Relaxed structures: Fm-3m YN(100) on Ia-3 In2O3(100)

9 cells of YN(100) on 1 of In2O3(100), with [01-1] along [001]; the film is strained by −2.1% and −2.1% in the plane and +1.1% along its normal. The learned potential PET-MAD placed the film on the substrate, for up to three pairs of terminations. DFT then relaxed up to 6 Å on each side of the interface, with the rest of the substrate held and the rest of the film rigid, and the same atoms of each slab alone.

The interface (64 In, 90 N, 96 O and 90 Y atoms), relaxed in r2SCAN+rVV10:
340
Lattice="10.1503 0 0 0 10.1503 0 0 0 60.48" pbc="T T F"
O 9.063 6.175 7.632
In 9.81 7.582 8.841
In 8.007 5.124 9.05
In 4.911 7.549 9.159
O 1.586 8.314 9.284
In 2.464 0.05 9.373
O 6.762 7.004 9.393
O 3.758 1.6 9.737
O 9.254 3.575 9.847
O 6.848 0.972 9.932
O 3.711 6.112 9.938
O 8.887 9.05 9.929
O 6.502 4.15 10.121
O 4.015 9.008 10.239
O 1.096 1.173 10.382
O 9.12 6.37 10.511
In 7.719 2.528 10.958
In 5.231 0.528 11.073
In 2.558 7.486 11.186
In 7.685 7.775 11.235
In 2.567 2.405 11.303
In 5.186 5.231 11.272
In 10.044 4.728 11.383
In 10.078 9.917 11.357
O 9.011 1.278 12.246
O 3.969 3.799 12.175
O 1.167 6.225 12.194
O 6.163 8.992 12.154
O 1.588 8.976 12.438
O 1.238 3.496 12.547
O 6.661 6.248 12.491
O 3.58 1.018 12.554
O 6.303 1.668 12.614
O 8.538 3.937 12.617
O 3.912 6.586 12.639
O 8.939 8.676 12.771
In 7.537 0.091 13.417
In 2.576 5.068 13.426
In 5.429 7.638 13.723
In 4.767 2.494 13.774
In 9.784 2.545 13.772
In 0.34 7.61 13.755
In 7.593 5.089 14.09
In 2.547 10.12 14.079
O 8.582 1.111 14.943
O 1.201 1.568 14.853
O 6.276 3.507 14.853
O 3.507 3.964 14.943
O 1.568 6.186 14.943
O 8.949 6.643 14.853
O 3.874 8.582 14.853
O 6.643 9.04 14.943
O 3.964 1.201 15.31
O 9.04 3.874 15.31
O 6.186 6.276 15.31
O 1.111 8.949 15.31
In 0 0.34 16.279
In 2.538 2.538 16.279
In 7.613 2.538 16.279
In 5.075 4.735 16.279
In 0 5.415 16.279
In 2.538 7.613 16.279
In 7.613 7.613 16.279
In 5.075 9.81 16.279
O 6.186 1.201 17.249
O 1.111 3.874 17.249
O 3.964 6.276 17.249
O 9.04 8.949 17.249
O 1.568 1.111 17.616
O 6.643 3.964 17.616
O 8.582 6.186 17.616
O 3.507 9.04 17.616
O 8.949 1.568 17.706
O 3.874 3.507 17.706
O 1.201 6.643 17.706
O 6.276 8.582 17.706
In 7.613 0 18.477
In 2.538 5.075 18.477
In 0.34 2.538 18.817
In 5.415 2.538 18.817
In 4.735 7.613 18.817
In 9.81 7.613 18.817
In 2.538 0 19.157
In 7.613 5.075 19.157
O 3.874 1.568 19.928
O 8.949 3.507 19.928
O 6.276 6.643 19.928
O 1.201 8.582 19.928
O 6.643 1.111 20.018
O 1.568 3.964 20.018
O 3.507 6.186 20.018
O 8.582 9.04 20.018
O 1.111 1.201 20.385
O 6.186 3.874 20.385
O 9.04 6.276 20.385
O 3.964 8.949 20.385
In 5.075 0.34 21.355
In 2.538 2.538 21.355
In 7.613 2.538 21.355
In 0 4.735 21.355
In 5.075 5.415 21.355
In 2.538 7.613 21.355
In 7.613 7.613 21.355
In 0 9.81 21.355
O 9.04 1.201 22.324
O 3.964 3.874 22.324
O 1.111 6.276 22.324
O 6.186 8.949 22.324
O 3.507 1.111 22.691
O 8.582 3.964 22.691
O 6.643 6.186 22.691
O 1.568 9.04 22.691
O 6.276 1.568 22.781
O 1.201 3.507 22.781
O 3.874 6.643 22.781
O 8.949 8.582 22.781
In 2.552 5.072 23.548
In 7.588 0.005 23.577
In 4.765 2.5 23.894
In 9.792 2.535 23.882
In 0.355 7.619 23.853
In 5.381 7.621 23.909
In 7.522 5.017 24.208
In 2.631 10.058 24.204
O 1.199 1.442 24.789
O 3.578 3.935 25.028
O 1.579 6.229 25.034
O 8.886 6.644 24.984
O 8.55 1.142 25.119
O 6.256 3.449 25.1
O 3.851 8.504 25.108
O 6.548 9.065 25.125
O 1.114 8.934 25.371
O 4.102 1.066 25.48
O 8.895 3.898 25.462
O 6.205 6.252 25.465
In 2.574 2.386 26.142
In 10.135 5.432 26.181
In 0.041 0.294 26.329
In 7.59 7.678 26.318
In 7.615 2.524 26.537
In 5.075 4.753 26.46
In 2.39 7.766 26.584
O 1.09 3.753 26.75
In 4.948 9.509 26.746
O 3.797 6.219 27.214
O 9.082 8.864 27.208
O 1.709 0.984 27.526
O 6.253 0.934 27.572
O 0.804 6.701 27.724
O 3.624 3.408 27.769
O 9.051 1.53 27.876
O 6.486 3.846 27.917
In 2.267 5.126 27.907
O 6.448 8.246 28.013
O 3.431 8.843 28.08
In 7.842 9.891 28.481
In 0.721 2.405 28.593
In 5.14 2.364 28.605
O 1.074 4.292 29.269
Y 10.01 7.524 30.238
Y 6.415 7.605 30.346
Y 3.162 7.689 30.264
N 8.107 9.327 30.537
Y 6.517 4.307 30.617
Y 2.996 0.695 30.68
N 4.762 2.493 30.663
N 4.765 5.905 30.702
N 8.175 5.955 30.718
N 1.336 2.3 30.836
Y 2.986 4.274 30.778
N 1.338 9.26 30.764
N 4.814 9.301 30.845
Y 9.794 0.771 30.924
N 8.132 2.541 30.887
Y 9.767 4.259 30.855
N 1.52 6.136 30.899
Y 6.425 0.829 30.978
N 3.069 0.835 33.13
N 3.058 4.191 33.094
N 6.425 4.225 33.131
Y 4.762 5.958 33.095
Y 8.131 5.978 33.131
Y 1.386 9.207 33.139
N 6.446 0.841 33.196
N 9.805 0.8 33.19
Y 1.375 2.497 33.199
Y 4.734 2.546 33.215
Y 8.122 2.571 33.229
N 9.842 4.226 33.185
Y 1.38 5.981 33.162
N 6.468 7.605 33.214
Y 4.727 9.229 33.168
Y 8.142 9.222 33.232
N 3.089 7.613 33.311
N 9.808 7.617 33.268
Y 3.061 0.832 35.654
Y 6.445 0.832 35.654
Y 9.828 0.832 35.654
N 1.37 2.524 35.654
N 4.753 2.524 35.654
N 8.136 2.524 35.654
Y 3.061 4.215 35.654
Y 6.445 4.215 35.654
Y 9.828 4.215 35.654
N 1.37 5.907 35.654
N 4.753 5.907 35.654
N 8.136 5.907 35.654
Y 3.061 7.599 35.654
Y 6.445 7.599 35.654
Y 9.828 7.599 35.654
N 1.37 9.29 35.654
N 4.753 9.29 35.654
N 8.136 9.29 35.654
N 3.061 0.832 38.124
N 6.445 0.832 38.124
N 9.828 0.832 38.124
Y 1.37 2.524 38.124
Y 4.753 2.524 38.124
Y 8.136 2.524 38.124
N 3.061 4.215 38.124
N 6.445 4.215 38.124
N 9.828 4.215 38.124
Y 1.37 5.907 38.124
Y 4.753 5.907 38.124
Y 8.136 5.907 38.124
N 3.061 7.599 38.124
N 6.445 7.599 38.124
N 9.828 7.599 38.124
Y 1.37 9.29 38.124
Y 4.753 9.29 38.124
Y 8.136 9.29 38.124
Y 3.061 0.832 40.594
Y 6.445 0.832 40.594
Y 9.828 0.832 40.594
N 1.37 2.524 40.594
N 4.753 2.524 40.594
N 8.136 2.524 40.594
Y 3.061 4.215 40.594
Y 6.445 4.215 40.594
Y 9.828 4.215 40.594
N 1.37 5.907 40.594
N 4.753 5.907 40.594
N 8.136 5.907 40.594
Y 3.061 7.599 40.594
Y 6.445 7.599 40.594
Y 9.828 7.599 40.594
N 1.37 9.29 40.594
N 4.753 9.29 40.594
N 8.136 9.29 40.594
N 3.061 0.832 43.064
N 6.445 0.832 43.064
N 9.828 0.832 43.064
Y 1.37 2.524 43.064
Y 4.753 2.524 43.064
Y 8.136 2.524 43.064
N 3.061 4.215 43.064
N 6.445 4.215 43.064
N 9.828 4.215 43.064
Y 1.37 5.907 43.064
Y 4.753 5.907 43.064
Y 8.136 5.907 43.064
N 3.061 7.599 43.064
N 6.445 7.599 43.064
N 9.828 7.599 43.064
Y 1.37 9.29 43.064
Y 4.753 9.29 43.064
Y 8.136 9.29 43.064
Y 3.061 0.832 45.534
Y 6.445 0.832 45.534
Y 9.828 0.832 45.534
N 1.37 2.524 45.534
N 4.753 2.524 45.534
N 8.136 2.524 45.534
Y 3.061 4.215 45.534
Y 6.445 4.215 45.534
Y 9.828 4.215 45.534
N 1.37 5.907 45.534
N 4.753 5.907 45.534
N 8.136 5.907 45.534
Y 3.061 7.599 45.534
Y 6.445 7.599 45.534
Y 9.828 7.599 45.534
N 1.37 9.29 45.534
N 4.753 9.29 45.534
N 8.136 9.29 45.534
N 3.061 0.832 48.004
N 6.445 0.832 48.004
N 9.828 0.832 48.004
Y 1.37 2.524 48.004
Y 4.753 2.524 48.004
Y 8.136 2.524 48.004
N 3.061 4.215 48.004
N 6.445 4.215 48.004
N 9.828 4.215 48.004
Y 1.37 5.907 48.004
Y 4.753 5.907 48.004
Y 8.136 5.907 48.004
N 3.061 7.599 48.004
N 6.445 7.599 48.004
N 9.828 7.599 48.004
Y 1.37 9.29 48.004
Y 4.753 9.29 48.004
Y 8.136 9.29 48.004
Y 3.064 0.832 50.478
Y 6.447 0.832 50.478
Y 9.83 0.832 50.478
N 1.366 2.524 50.493
N 4.75 2.524 50.493
N 8.133 2.524 50.493
Y 3.064 4.215 50.478
Y 6.447 4.215 50.478
Y 9.83 4.215 50.478
N 1.366 5.907 50.493
N 4.75 5.907 50.493
N 8.133 5.907 50.493
Y 3.064 7.598 50.478
Y 6.447 7.598 50.478
Y 9.83 7.598 50.478
N 1.366 9.29 50.493
N 4.75 9.29 50.493
N 8.133 9.29 50.493
N 3.058 0.829 52.843
N 6.441 0.829 52.843
N 9.825 0.829 52.843
N 3.058 4.213 52.843
N 6.441 4.213 52.843
N 9.825 4.213 52.843
N 3.058 7.596 52.843
N 6.441 7.596 52.843
N 9.825 7.596 52.843
Y 1.369 2.522 52.894
Y 4.753 2.522 52.894
Y 8.136 2.522 52.894
Y 1.369 5.905 52.894
Y 4.753 5.905 52.894
Y 8.136 5.905 52.894
Y 1.369 9.288 52.894
Y 4.753 9.288 52.894
Y 8.136 9.288 52.894

The strained slab of Fm-3m YN(100) alone (90 N and 90 Y atoms), relaxed in r2SCAN+rVV10:
180
Lattice="10.1503 0 0 0 10.1503 0 0 0 35.84" pbc="T T F"
Y 3.07 0.817 6.856
Y 6.454 0.817 6.856
Y 9.837 0.817 6.856
N 1.376 2.509 6.906
N 4.759 2.509 6.906
N 8.143 2.509 6.906
Y 3.07 4.2 6.856
Y 6.454 4.2 6.856
Y 9.837 4.2 6.856
N 1.376 5.892 6.906
N 4.759 5.892 6.906
N 8.143 5.892 6.906
Y 3.07 7.584 6.856
Y 6.454 7.584 6.856
Y 9.837 7.584 6.856
N 1.376 9.275 6.906
N 4.759 9.275 6.906
N 8.143 9.275 6.906
N 3.068 0.82 9.257
N 6.452 0.82 9.257
N 9.835 0.82 9.257
Y 1.38 2.51 9.272
Y 4.763 2.51 9.272
Y 8.146 2.51 9.272
N 3.068 4.203 9.257
N 6.452 4.203 9.257
N 9.835 4.203 9.257
Y 1.38 5.893 9.272
Y 4.763 5.893 9.272
Y 8.146 5.893 9.272
N 3.068 7.587 9.257
N 6.452 7.587 9.257
N 9.835 7.587 9.257
Y 1.38 9.277 9.272
Y 4.763 9.277 9.272
Y 8.146 9.277 9.272
Y 3.071 0.819 11.744
Y 6.454 0.819 11.744
Y 9.838 0.819 11.744
N 1.379 2.511 11.744
N 4.763 2.511 11.744
N 8.146 2.511 11.744
Y 3.071 4.203 11.744
Y 6.454 4.203 11.744
Y 9.838 4.203 11.744
N 1.379 5.894 11.744
N 4.763 5.894 11.744
N 8.146 5.894 11.744
Y 3.071 7.586 11.744
Y 6.454 7.586 11.744
Y 9.838 7.586 11.744
N 1.379 9.278 11.744
N 4.763 9.278 11.744
N 8.146 9.278 11.744
N 3.071 0.819 14.214
N 6.454 0.819 14.214
N 9.838 0.819 14.214
Y 1.379 2.511 14.214
Y 4.763 2.511 14.214
Y 8.146 2.511 14.214
N 3.071 4.203 14.214
N 6.454 4.203 14.214
N 9.838 4.203 14.214
Y 1.379 5.894 14.214
Y 4.763 5.894 14.214
Y 8.146 5.894 14.214
N 3.071 7.586 14.214
N 6.454 7.586 14.214
N 9.838 7.586 14.214
Y 1.379 9.278 14.214
Y 4.763 9.278 14.214
Y 8.146 9.278 14.214
Y 3.071 0.819 16.684
Y 6.454 0.819 16.684
Y 9.838 0.819 16.684
N 1.379 2.511 16.684
N 4.763 2.511 16.684
N 8.146 2.511 16.684
Y 3.071 4.203 16.684
Y 6.454 4.203 16.684
Y 9.838 4.203 16.684
N 1.379 5.894 16.684
N 4.763 5.894 16.684
N 8.146 5.894 16.684
Y 3.071 7.586 16.684
Y 6.454 7.586 16.684
Y 9.838 7.586 16.684
N 1.379 9.278 16.684
N 4.763 9.278 16.684
N 8.146 9.278 16.684
N 3.071 0.819 19.154
N 6.454 0.819 19.154
N 9.838 0.819 19.154
Y 1.379 2.511 19.154
Y 4.763 2.511 19.154
Y 8.146 2.511 19.154
N 3.071 4.203 19.154
N 6.454 4.203 19.154
N 9.838 4.203 19.154
Y 1.379 5.894 19.154
Y 4.763 5.894 19.154
Y 8.146 5.894 19.154
N 3.071 7.586 19.154
N 6.454 7.586 19.154
N 9.838 7.586 19.154
Y 1.379 9.278 19.154
Y 4.763 9.278 19.154
Y 8.146 9.278 19.154
Y 3.071 0.819 21.624
Y 6.454 0.819 21.624
Y 9.838 0.819 21.624
N 1.379 2.511 21.624
N 4.763 2.511 21.624
N 8.146 2.511 21.624
Y 3.071 4.203 21.624
Y 6.454 4.203 21.624
Y 9.838 4.203 21.624
N 1.379 5.894 21.624
N 4.763 5.894 21.624
N 8.146 5.894 21.624
Y 3.071 7.586 21.624
Y 6.454 7.586 21.624
Y 9.838 7.586 21.624
N 1.379 9.278 21.624
N 4.763 9.278 21.624
N 8.146 9.278 21.624
N 3.071 0.819 24.094
N 6.454 0.819 24.094
N 9.838 0.819 24.094
Y 1.379 2.511 24.094
Y 4.763 2.511 24.094
Y 8.146 2.511 24.094
N 3.071 4.203 24.094
N 6.454 4.203 24.094
N 9.838 4.203 24.094
Y 1.379 5.894 24.094
Y 4.763 5.894 24.094
Y 8.146 5.894 24.094
N 3.071 7.586 24.094
N 6.454 7.586 24.094
N 9.838 7.586 24.094
Y 1.379 9.278 24.094
Y 4.763 9.278 24.094
Y 8.146 9.278 24.094
Y 3.073 0.819 26.569
Y 6.457 0.819 26.569
Y 9.84 0.819 26.569
N 1.376 2.511 26.583
N 4.759 2.511 26.583
N 8.143 2.511 26.583
Y 3.073 4.202 26.569
Y 6.457 4.202 26.569
Y 9.84 4.202 26.569
N 1.376 5.894 26.583
N 4.759 5.894 26.583
N 8.143 5.894 26.583
Y 3.073 7.586 26.569
Y 6.457 7.586 26.569
Y 9.84 7.586 26.569
N 1.376 9.278 26.583
N 4.759 9.278 26.583
N 8.143 9.278 26.583
N 3.068 0.817 28.933
N 6.451 0.817 28.933
N 9.835 0.817 28.933
N 3.068 4.2 28.933
N 6.451 4.2 28.933
N 9.835 4.2 28.933
N 3.068 7.584 28.933
N 6.451 7.584 28.933
N 9.835 7.584 28.933
Y 1.379 2.509 28.984
Y 4.763 2.509 28.984
Y 8.146 2.509 28.984
Y 1.379 5.892 28.984
Y 4.763 5.892 28.984
Y 8.146 5.892 28.984
Y 1.379 9.276 28.984
Y 4.763 9.276 28.984
Y 8.146 9.276 28.984

The interface (64 In, 90 N, 96 O and 90 Y atoms), relaxed in r2SCAN+rVV10:
340
Lattice="10.1503 0 0 0 10.1503 0 0 0 60.48" pbc="T T F"
O 6.409 3.886 7.02
O 8.836 6.259 7.019
In 5.575 2.577 8.228
In 9.663 7.572 8.229
In 7.619 5.078 8.252
In 2.544 0 8.781
O 3.721 1.761 8.922
O 1.368 8.387 8.92
O 6.556 1.081 9.287
O 8.963 3.626 9.263
O 6.267 6.527 9.26
O 8.681 9.07 9.283
O 1.162 1.143 9.767
O 3.92 9.009 9.772
O 6.185 3.774 9.87
O 9.039 6.376 9.867
In 7.704 2.471 10.532
In 7.526 7.684 10.53
In 5.189 0.315 10.634
In 10.041 9.839 10.633
In 2.545 2.448 10.683
In 9.93 4.764 10.715
In 5.3 5.39 10.712
In 2.536 7.704 10.684
O 3.901 3.886 11.547
O 1.177 6.267 11.549
O 9.044 1.218 11.633
O 6.186 8.935 11.633
O 3.561 1.08 11.939
O 1.169 3.529 11.887
O 3.909 6.622 11.887
O 1.516 9.072 11.939
O 6.309 1.545 12.091
O 8.54 3.906 12.066
O 6.691 6.246 12.065
O 8.921 8.608 12.09
In 7.613 0.001 12.85
In 2.538 5.075 12.795
In 4.769 2.532 13.153
In 9.796 2.534 13.17
In 0.306 7.62 13.154
In 5.43 7.617 13.169
In 2.538 0 13.513
In 7.613 5.076 13.543
O 1.201 1.568 14.271
O 6.276 3.507 14.271
O 8.949 6.643 14.271
O 3.874 8.582 14.271
O 8.582 1.111 14.361
O 3.507 3.964 14.361
O 1.568 6.186 14.361
O 6.643 9.04 14.361
O 3.964 1.201 14.728
O 9.04 3.874 14.728
O 6.186 6.276 14.728
O 1.111 8.949 14.728
In 0 0.34 15.698
In 2.538 2.538 15.698
In 7.613 2.538 15.698
In 5.075 4.735 15.698
In 0 5.415 15.698
In 2.538 7.613 15.698
In 7.613 7.613 15.698
In 5.075 9.81 15.698
O 6.186 1.201 16.668
O 1.111 3.874 16.668
O 3.964 6.276 16.668
O 9.04 8.949 16.668
O 1.568 1.111 17.035
O 6.643 3.964 17.035
O 8.582 6.186 17.035
O 3.507 9.04 17.035
O 8.949 1.568 17.125
O 3.874 3.507 17.125
O 1.201 6.643 17.125
O 6.276 8.582 17.125
In 7.613 0 17.895
In 2.538 5.075 17.895
In 0.34 2.538 18.236
In 5.415 2.538 18.236
In 4.735 7.613 18.236
In 9.81 7.613 18.236
In 2.538 0 18.576
In 7.613 5.075 18.576
O 3.874 1.568 19.346
O 8.949 3.507 19.346
O 6.276 6.643 19.346
O 1.201 8.582 19.346
O 6.643 1.111 19.437
O 1.568 3.964 19.437
O 3.507 6.186 19.437
O 8.582 9.04 19.437
O 1.111 1.201 19.804
O 6.186 3.874 19.804
O 9.04 6.276 19.804
O 3.964 8.949 19.804
In 5.075 0.34 20.773
In 2.538 2.538 20.773
In 7.613 2.538 20.773
In 0 4.735 20.773
In 5.075 5.415 20.773
In 2.538 7.613 20.773
In 7.613 7.613 20.773
In 0 9.81 20.773
O 9.04 1.201 21.743
O 3.964 3.874 21.743
O 1.111 6.276 21.743
O 6.186 8.949 21.743
O 3.507 1.111 22.11
O 8.582 3.964 22.11
O 6.643 6.186 22.11
O 1.568 9.04 22.11
O 6.276 1.568 22.2
O 1.201 3.507 22.2
O 3.874 6.643 22.2
O 8.949 8.582 22.2
In 2.538 5.071 22.934
In 7.612 0.011 22.96
In 4.72 2.515 23.301
In 9.838 2.542 23.331
In 0.34 7.617 23.284
In 5.385 7.621 23.324
In 2.545 10.137 23.631
In 7.611 5.089 23.683
O 1.229 1.531 24.391
O 3.458 3.893 24.415
O 1.593 6.241 24.411
O 3.832 8.578 24.412
O 8.622 1.128 24.513
O 6.252 3.512 24.538
O 6.584 9.068 24.469
O 8.956 6.683 24.582
O 3.981 1.174 24.842
O 1.06 8.937 24.828
O 8.978 3.912 24.924
O 6.241 6.267 24.93
In 4.901 4.75 25.705
In 0.155 5.418 25.727
In 0.042 0.292 25.826
In 7.558 2.419 25.82
In 7.62 7.817 25.808
In 2.636 2.406 25.925
In 2.399 7.696 25.911
In 5.006 9.799 25.885
O 1.194 3.84 26.544
O 3.879 6.307 26.592
O 6.268 1.061 26.727
O 8.824 9.227 26.786
O 1.356 1.149 27.199
O 3.976 3.557 27.179
O 1.117 6.544 27.222
O 3.485 9.071 27.184
O 6.296 8.366 27.378
O 8.526 2.183 27.69
In 2.571 5.026 27.908
In 7.51 0.113 28.133
In 0.297 2.689 28.092
In 4.559 7.593 28.148
O 1.408 3.909 29.285
O 3.614 6.248 29.344
Y 1.41 6.34 31.154
Y 1.382 3.027 31.303
Y 4.713 3.011 31.324
Y 8.115 3.015 31.312
Y 4.705 6.35 31.3
Y 8.128 6.382 31.343
Y 1.364 9.767 31.297
Y 8.124 9.76 31.321
N 3.05 1.311 31.449
N 6.421 1.319 31.44
N 9.81 1.329 31.387
N 6.422 4.689 31.421
N 6.397 8.075 31.411
N 9.822 8.07 31.405
Y 4.722 9.777 31.358
N 9.746 4.736 31.479
N 3.017 8.145 31.475
N 3.063 4.655 31.595
Y 3.034 1.317 33.785
Y 6.427 1.316 33.783
Y 9.816 1.318 33.77
N 4.747 2.992 33.799
N 8.114 2.999 33.774
Y 3.033 4.702 33.82
Y 6.419 4.695 33.778
Y 9.824 4.701 33.774
N 1.351 6.39 33.819
N 4.738 6.392 33.84
N 8.109 6.396 33.773
Y 3.03 8.064 33.774
Y 6.418 8.07 33.781
Y 9.831 8.065 33.754
N 1.34 9.777 33.776
N 4.738 9.773 33.781
N 8.118 9.769 33.773
N 1.338 2.997 33.853
N 3.042 1.311 36.266
N 6.425 1.311 36.266
N 9.809 1.311 36.266
Y 1.35 3.003 36.266
Y 4.733 3.003 36.266
Y 8.117 3.003 36.266
N 3.042 4.695 36.266
N 6.425 4.695 36.266
N 9.809 4.695 36.266
Y 1.35 6.387 36.266
Y 4.733 6.387 36.266
Y 8.117 6.387 36.266
N 3.042 8.078 36.266
N 6.425 8.078 36.266
N 9.809 8.078 36.266
Y 1.35 9.77 36.266
Y 4.733 9.77 36.266
Y 8.117 9.77 36.266
Y 3.042 1.311 38.736
Y 6.425 1.311 38.736
Y 9.809 1.311 38.736
N 1.35 3.003 38.736
N 4.733 3.003 38.736
N 8.117 3.003 38.736
Y 3.042 4.695 38.736
Y 6.425 4.695 38.736
Y 9.809 4.695 38.736
N 1.35 6.387 38.736
N 4.733 6.387 38.736
N 8.117 6.387 38.736
Y 3.042 8.078 38.736
Y 6.425 8.078 38.736
Y 9.809 8.078 38.736
N 1.35 9.77 38.736
N 4.733 9.77 38.736
N 8.117 9.77 38.736
N 3.042 1.311 41.206
N 6.425 1.311 41.206
N 9.809 1.311 41.206
Y 1.35 3.003 41.206
Y 4.733 3.003 41.206
Y 8.117 3.003 41.206
N 3.042 4.695 41.206
N 6.425 4.695 41.206
N 9.809 4.695 41.206
Y 1.35 6.387 41.206
Y 4.733 6.387 41.206
Y 8.117 6.387 41.206
N 3.042 8.078 41.206
N 6.425 8.078 41.206
N 9.809 8.078 41.206
Y 1.35 9.77 41.206
Y 4.733 9.77 41.206
Y 8.117 9.77 41.206
Y 3.042 1.311 43.676
Y 6.425 1.311 43.676
Y 9.809 1.311 43.676
N 1.35 3.003 43.676
N 4.733 3.003 43.676
N 8.117 3.003 43.676
Y 3.042 4.695 43.676
Y 6.425 4.695 43.676
Y 9.809 4.695 43.676
N 1.35 6.387 43.676
N 4.733 6.387 43.676
N 8.117 6.387 43.676
Y 3.042 8.078 43.676
Y 6.425 8.078 43.676
Y 9.809 8.078 43.676
N 1.35 9.77 43.676
N 4.733 9.77 43.676
N 8.117 9.77 43.676
N 3.042 1.311 46.146
N 6.425 1.311 46.146
N 9.809 1.311 46.146
Y 1.35 3.003 46.146
Y 4.733 3.003 46.146
Y 8.117 3.003 46.146
N 3.042 4.695 46.146
N 6.425 4.695 46.146
N 9.809 4.695 46.146
Y 1.35 6.387 46.146
Y 4.733 6.387 46.146
Y 8.117 6.387 46.146
N 3.042 8.078 46.146
N 6.425 8.078 46.146
N 9.809 8.078 46.146
Y 1.35 9.77 46.146
Y 4.733 9.77 46.146
Y 8.117 9.77 46.146
Y 3.042 1.311 48.616
Y 6.425 1.311 48.616
Y 9.809 1.311 48.616
N 1.35 3.003 48.616
N 4.733 3.003 48.616
N 8.117 3.003 48.616
Y 3.042 4.695 48.616
Y 6.425 4.695 48.616
Y 9.809 4.695 48.616
N 1.35 6.387 48.616
N 4.733 6.387 48.616
N 8.117 6.387 48.616
Y 3.042 8.078 48.616
Y 6.425 8.078 48.616
Y 9.809 8.078 48.616
N 1.35 9.77 48.616
N 4.733 9.77 48.616
N 8.117 9.77 48.616
N 3.038 1.311 51.105
N 6.422 1.311 51.105
N 9.805 1.311 51.105
Y 1.352 3.003 51.09
Y 4.736 3.003 51.09
Y 8.119 3.003 51.09
N 3.038 4.695 51.105
N 6.422 4.695 51.105
N 9.805 4.695 51.105
Y 1.352 6.386 51.09
Y 4.736 6.386 51.09
Y 8.119 6.386 51.09
N 3.038 8.078 51.105
N 6.422 8.078 51.105
N 9.805 8.078 51.105
Y 1.352 9.77 51.09
Y 4.736 9.77 51.09
Y 8.119 9.77 51.09
Y 3.042 1.309 53.506
Y 6.425 1.309 53.506
Y 9.808 1.309 53.506
N 1.347 3.001 53.455
N 4.73 3.001 53.455
N 8.114 3.001 53.455
Y 3.042 4.693 53.506
Y 6.425 4.693 53.506
Y 9.808 4.693 53.506
N 1.347 6.384 53.455
N 4.73 6.384 53.455
N 8.114 6.384 53.455
Y 3.042 8.076 53.506
Y 6.425 8.076 53.506
Y 9.808 8.076 53.506
N 1.347 9.767 53.455
N 4.73 9.767 53.455
N 8.114 9.767 53.455
